Relaxed point defects in UO5Li4 (I4/m)

Each is one defect in a periodic cell, named by the atoms that it adds and removes. Nearby atoms may have rearranged, and its site needn't be the most stable one. Unless it was free, the lattice is the bulk crystal's, which may come from another functional.

One O vacancy (Li32O39U8, charge +2), loosely relaxed in r2SCAN:
79
Lattice="-6.6908 6.6908 0 -6.6908 -6.6908 0 -6.6908 0 8.879" pbc="T T T"
O -7.185 -4.821 0
O -10.006 -3.365 -0.001
Li -7.95 -2.784 0
O -1.929 -0.576 0
O -8.634 -0.521 0
U -13.371 -0.001 0.003
U -6.676 0.013 0.001
Li -2.855 1.228 0
Li -9.173 1.41 0.001
O -7.266 1.956 0.001
O -10.053 3.293 0.001
Li -7.965 3.906 0
O -10.647 -1.383 2.085
O -13.352 0.001 2.117
O -9.446 -5.27 2.224
Li -7.244 -4.58 2.247
U -10.044 -3.337 2.224
O -8.122 -2.76 2.204
Li -12.845 -2.112 2.228
Li -6.157 -2.101 2.217
O -3.958 -1.437 2.209
Li -8.793 -0.537 2.172
O -6.699 0.001 2.217
Li -4.597 0.547 2.226
O -9.465 1.396 2.18
Li -7.227 2.109 2.219
O -11.976 2.702 2.151
O -5.275 2.773 2.211
U -10.051 3.325 2.22
O -8.124 3.931 2.205
Li -8.833 6.13 2.178
Li -11.193 0.518 2.503
Li -10.597 5.432 4.342
Li -9.468 -5.439 4.372
Li -12.153 -3.9 4.404
O -10.063 -3.34 4.439
O -12.814 -1.931 4.432
O -6.122 -1.93 4.442
O -15.328 -0.595 4.428
U -13.408 -0.013 4.446
U -6.719 -0.016 4.432
O -4.78 0.567 4.427
O -13.985 1.909 4.433
O -7.292 1.909 4.448
O -10.062 3.352 4.44
Li -7.955 3.89 4.427
Li -7.955 -2.8 4.454
Li -10.597 -1.259 4.527
O -8.636 -0.594 4.453
O -11.471 0.568 4.451
Li -9.467 1.252 4.508
Li -12.155 2.792 4.472
Li -11.191 -6.178 6.373
O -9.446 1.42 6.65
Li -7.244 2.111 6.63
O -11.977 -3.987 6.728
U -10.049 -3.363 6.662
O -14.813 -2.76 6.671
O -8.124 -2.761 6.671
Li -12.846 -2.1 6.661
O -10.65 -1.438 6.672
Li -8.836 -0.561 6.697
Li -15.483 -0.537 6.706
O -13.39 0 6.664
Li -11.289 0.547 6.652
O -16.157 1.395 6.695
Li -13.919 2.109 6.658
O -11.968 2.773 6.669
U -10.048 3.351 6.654
Li -12.845 4.579 6.653
O -6.662 -0.001 6.761
O -10.647 5.309 6.799
Li -12.154 -3.672 8.878
O -12.824 -1.926 8.877
Li -17.058 -1.422 8.878
Li -10.571 -1.228 8.877
O -11.444 0.594 8.878
Li -12.119 2.748 8.878
O -12.821 4.834 8.876

One O vacancy (Li32O39U8), loosely relaxed in r2SCAN:
79
Lattice="-6.6908 6.6908 0 -6.6908 -6.6908 0 -6.6908 0 8.879" pbc="T T T"
O -7.194 -4.783 0
Li -5.488 -3.681 -0.001
O -10.01 -3.365 0
Li -7.936 -2.815 0.002
O -6.129 -1.929 0
Li -10.406 -1.432 0.001
Li -3.862 -1.217 0.001
O -8.655 -0.52 0.001
U -6.684 0.01 0.001
O -4.748 0.599 0
Li -2.834 1.211 0.002
Li -9.181 1.41 0.004
O -7.28 1.967 0.003
Li -5.449 2.784 0.002
O -10.068 3.288 0
Li -7.942 3.929 0.001
O -10.644 -1.38 2.113
O -9.443 -5.285 2.224
Li -7.239 -4.592 2.23
U -10.039 -3.345 2.222
O -8.109 -2.76 2.21
Li -12.835 -2.097 2.219
Li -6.151 -2.107 2.228
O -3.96 -1.424 2.208
Li -8.806 -0.541 2.181
O -13.331 0.008 2.172
O -6.705 0.002 2.217
Li -4.591 0.542 2.227
O -9.476 1.383 2.175
Li -7.227 2.118 2.228
O -11.989 2.71 2.174
O -5.284 2.766 2.213
U -10.053 3.331 2.215
O -8.114 3.933 2.208
Li -8.823 6.125 2.181
Li -11.221 0.522 2.511
Li -9.475 -5.45 4.383
Li -12.161 -3.897 4.418
O -10.06 -3.346 4.441
O -12.804 -1.943 4.436
O -6.113 -1.942 4.436
O -15.341 -0.603 4.426
U -13.412 -0.011 4.447
U -6.716 -0.013 4.433
O -4.765 0.576 4.418
O -13.995 1.924 4.443
O -7.302 1.924 4.437
O -10.058 3.346 4.434
Li -7.946 3.889 4.421
Li -10.597 5.437 4.354
Li -7.946 -2.801 4.455
Li -10.597 -1.254 4.509
O -8.649 -0.603 4.451
O -11.457 0.577 4.458
Li -9.473 1.24 4.495
Li -12.163 2.794 4.455
Li -11.218 -6.177 6.365
O -9.445 1.405 6.65
Li -13.918 2.119 6.649
Li -7.235 2.098 6.648
O -11.989 -3.977 6.707
U -10.053 -3.364 6.662
O -14.8 -2.76 6.669
O -8.115 -2.759 6.67
Li -12.843 -2.106 6.651
O -10.65 -1.425 6.672
Li -8.825 -0.562 6.695
Li -15.496 -0.539 6.699
O -13.395 0.001 6.663
O -6.642 0.008 6.705
Li -11.283 0.54 6.652
O -16.167 1.383 6.698
O -11.976 2.766 6.665
U -10.042 3.351 6.654
Li -12.837 4.595 6.664
O -10.646 5.311 6.776
O -8.617 -0.589 8.878
U -20.042 0.007 8.877
O -12.782 4.807 8.878

One O vacancy (Li32O39U8, charge +1, atomic moments summing to 1 μB), loosely relaxed in r2SCAN:
79
Lattice="-6.6908 6.6908 0 -6.6908 -6.6908 0 -6.6908 0 8.879" pbc="T T T"
O -7.211 -4.764 0.001
Li -7.939 -2.845 0
O -8.644 -0.52 0
U -6.682 0.009 -0.001
Li -2.802 1.218 0
Li -9.182 1.412 0.002
O -7.278 1.95 0
Li -5.458 2.806 -0.001
O -10.075 3.281 0
O -10.638 -1.391 2.096
O -9.455 -5.274 2.234
Li -7.244 -4.607 2.205
U -10.047 -3.341 2.226
O -8.125 -2.762 2.212
Li -12.844 -2.091 2.189
Li -6.165 -2.107 2.228
O -3.956 -1.436 2.211
Li -8.805 -0.539 2.167
O -13.339 0 2.204
O -6.707 0.001 2.209
Li -4.594 0.544 2.229
O -9.489 1.384 2.167
Li -7.225 2.111 2.223
O -11.983 2.721 2.173
O -5.28 2.766 2.221
U -10.059 3.323 2.217
O -8.131 3.914 2.212
Li -8.805 6.128 2.151
Li -11.226 0.498 2.517
Li -10.592 5.434 4.327
Li -9.475 -5.449 4.366
Li -12.164 -3.895 4.403
O -10.066 -3.346 4.441
O -12.815 -1.94 4.445
O -6.123 -1.941 4.424
O -15.339 -0.602 4.432
O -8.649 -0.602 4.446
U -13.415 -0.017 4.442
U -6.723 -0.019 4.433
O -4.774 0.565 4.412
O -13.996 1.913 4.449
O -7.304 1.912 4.433
O -10.064 3.346 4.434
Li -7.956 3.884 4.422
Li -7.956 -2.807 4.457
Li -10.593 -1.258 4.541
O -11.466 0.566 4.463
Li -9.475 1.24 4.513
Li -12.165 2.796 4.47
Li -11.222 -6.201 6.358
Li -11.285 0.543 6.647
O -9.455 1.416 6.638
Li -13.915 2.112 6.649
O -11.986 -3.966 6.708
U -10.059 -3.368 6.659
O -14.816 -2.762 6.662
O -8.131 -2.778 6.662
Li -12.855 -2.106 6.65
O -10.647 -1.435 6.669
Li -8.807 -0.562 6.724
Li -15.495 -0.541 6.708
O -13.397 -0.002 6.667
O -6.648 -0.001 6.673
O -16.182 1.383 6.706
Li -7.243 2.084 6.664
O -11.97 2.765 6.655
U -10.047 3.349 6.652
Li -12.842 4.6 6.697
O -10.638 5.299 6.785
Li -12.199 -3.686 8.875
O -16.7 -3.368 8.878
O -12.829 -1.922 8.877
Li -17.104 -1.439 8.876
Li -10.545 -1.21 8.877
O -8.635 -0.599 8.878
U -20.053 0.001 8.878
O -11.45 0.597 8.877
Li -14.628 3.96 8.878
O -12.784 4.779 8.874
